Relaxed structures from a DFT study of HfH2 (I4/mmm)

They can include metastable forms and reference structures, such as a clean host or a free molecule. Learned potentials proposed many of the starting structures, and made any amorphous part.

A crystal (2 H and 1 Hf atoms), relaxed in rev-vdW-DF2:
3
Lattice="-1.7396 1.7396 2.1433 1.7396 -1.7396 2.1433 1.7396 1.7396 -2.1433" pbc="T T T"
Hf 0 0 0
H 1.74 0 1.072
H 0 1.74 1.072
